Relaxed structures: CaFCl

In CaFCl, one Ca atom in 8 was replaced by Sc or La. All runs used one cell of 24 atoms, in which the atoms and the lattice relaxed.

CaFCl (P63/mmc), relaxed in r2SCAN:
{"group": "P6_3/mmc", "cell": {"a": 3.892, "c": 8.261}, "sites": [["Ca", "2d", "1/3", "2/3", 0.75], ["Cl", "2a", 0, 0, 0], ["F", "2c", "1/3", "2/3", 0.25]]}

CaFCl (P63/mmc), relaxed in r2SCAN+D3(BJ)-ATM:
{"group": "P6_3/mmc", "cell": {"a": 3.882, "c": 8.198}, "sites": [["Ca", "2d", "1/3", "2/3", 0.75], ["Cl", "2a", 0, 0, 0], ["F", "2c", "1/3", "2/3", 0.25]]}

Sc substituting for Ca in CaFCl (P63/mmc), 1 in 8, spin-polarized, relaxed in r2SCAN:
{"group": "P3m1", "cell": {"a": 7.751, "c": 8.31}, "sites": [["Ca", "1b", "1/3", "2/3", 0.2556], ["Ca", "3d", 0.3295, 0.1648, 0.2573], ["Ca", "3d", 0.5002, 0.0005, 0.7447], ["Cl", "1c", "2/3", "1/3", 0.5128], ["Cl", "1c", "2/3", "1/3", 0.9744], ["Cl", "3d", 0.169, 0.338, 0.9994], ["Cl", "3d", 0.1734, 0.3468, 0.4893], ["F", "1a", 0, 0, 0.2476], ["F", "1b", "1/3", "2/3", 0.7491], ["F", "3d", 0.3079, 0.1539, 0.7477], ["F", "3d", 0.5054, 0.0107, 0.2434], ["Sc", "1a", 0, 0, 0.8071]]}

Sc substituting for Ca in CaFCl (P63/mmc), 1 in 8, spin-polarized, relaxed in PBE:
{"group": "P3m1", "cell": {"a": 7.79, "c": 8.651}, "sites": [["Ca", "1b", "1/3", "2/3", 0.2524], ["Ca", "3d", 0.328, 0.164, 0.275], ["Ca", "3d", 0.5011, 0.0022, 0.7543], ["Cl", "1c", "2/3", "1/3", 0.5185], ["Cl", "1c", "2/3", "1/3", 0.9582], ["Cl", "3d", 0.1716, 0.3433, 0.9935], ["Cl", "3d", 0.1745, 0.349, 0.4787], ["F", "1a", 0, 0, 0.2421], ["F", "1b", "1/3", "2/3", 0.7398], ["F", "3d", 0.3007, 0.1504, 0.7455], ["F", "3d", 0.509, 0.018, 0.2389], ["Sc", "1a", 0, 0, 0.8228]]}

Sc substituting for Ca in CaFCl (P63/mmc), 1 in 8, spin-polarized, relaxed in r2SCAN+D3(BJ)-ATM:
{"group": "P3m1", "cell": {"a": 7.731, "c": 8.232}, "sites": [["Ca", "1b", "1/3", "2/3", 0.2554], ["Ca", "3d", 0.3298, 0.1649, 0.256], ["Ca", "3d", 0.5001, 0.0002, 0.7445], ["Cl", "1c", "2/3", "1/3", 0.5117], ["Cl", "1c", "2/3", "1/3", 0.9771], ["Cl", "3d", 0.1688, 0.3377, 0.9994], ["Cl", "3d", 0.173, 0.3459, 0.4909], ["F", "1a", 0, 0, 0.248], ["F", "1b", "1/3", "2/3", 0.7499], ["F", "3d", 0.3092, 0.1546, 0.7476], ["F", "3d", 0.5047, 0.0095, 0.2439], ["Sc", "1a", 0, 0, 0.8033]]}

La substituting for Ca in CaFCl (P63/mmc), 1 in 8, spin-polarized, relaxed in r2SCAN (doubtful):
{"group": "P-6m2", "cell": {"a": 7.877, "c": 8.253}, "sites": [["Ca", "1c", "1/3", "2/3", 0], ["Ca", "3j", 0.3355, 0.1677, 0], ["Ca", "3k", 0.0061, 0.5031, 0.5], ["Cl", "2i", "2/3", "1/3", 0.2395], ["Cl", "6n", 0.168, 0.3359, 0.2509], ["F", "1a", 0, 0, 0], ["F", "1d", "1/3", "2/3", 0.5], ["F", "3j", 0.0039, 0.502, 0], ["F", "3k", 0.3523, 0.1762, 0.5], ["La", "1b", 0, 0, 0.5]]}

La substituting for Ca in CaFCl (P63/mmc), 1 in 8, spin-polarized, relaxed in PBE:
{"group": "P-6m2", "cell": {"a": 7.941, "c": 8.412}, "sites": [["Ca", "1c", "1/3", "2/3", 0], ["Ca", "3j", 0.3365, 0.1682, 0], ["Ca", "3k", 0.007, 0.5035, 0.5], ["Cl", "2i", "2/3", "1/3", 0.2359], ["Cl", "6n", 0.1665, 0.3331, 0.2533], ["F", "1a", 0, 0, 0], ["F", "1d", "1/3", "2/3", 0.5], ["F", "3j", 0.0065, 0.5032, 0], ["F", "3k", 0.352, 0.176, 0.5], ["La", "1b", 0, 0, 0.5]]}

La substituting for Ca in CaFCl (P63/mmc), 1 in 8, spin-polarized, relaxed in r2SCAN+D3(BJ)-ATM:
{"group": "P-6m2", "cell": {"a": 7.858, "c": 8.177}, "sites": [["Ca", "1c", "1/3", "2/3", 0], ["Ca", "3j", 0.3354, 0.1677, 0], ["Ca", "3k", 0.006, 0.503, 0.5], ["Cl", "2i", "2/3", "1/3", 0.2407], ["Cl", "6n", 0.1689, 0.3377, 0.2507], ["F", "1a", 0, 0, 0], ["F", "1d", "1/3", "2/3", 0.5], ["F", "3j", 0.0032, 0.5016, 0], ["F", "3k", 0.3515, 0.1758, 0.5], ["La", "1b", 0, 0, 0.5]]}
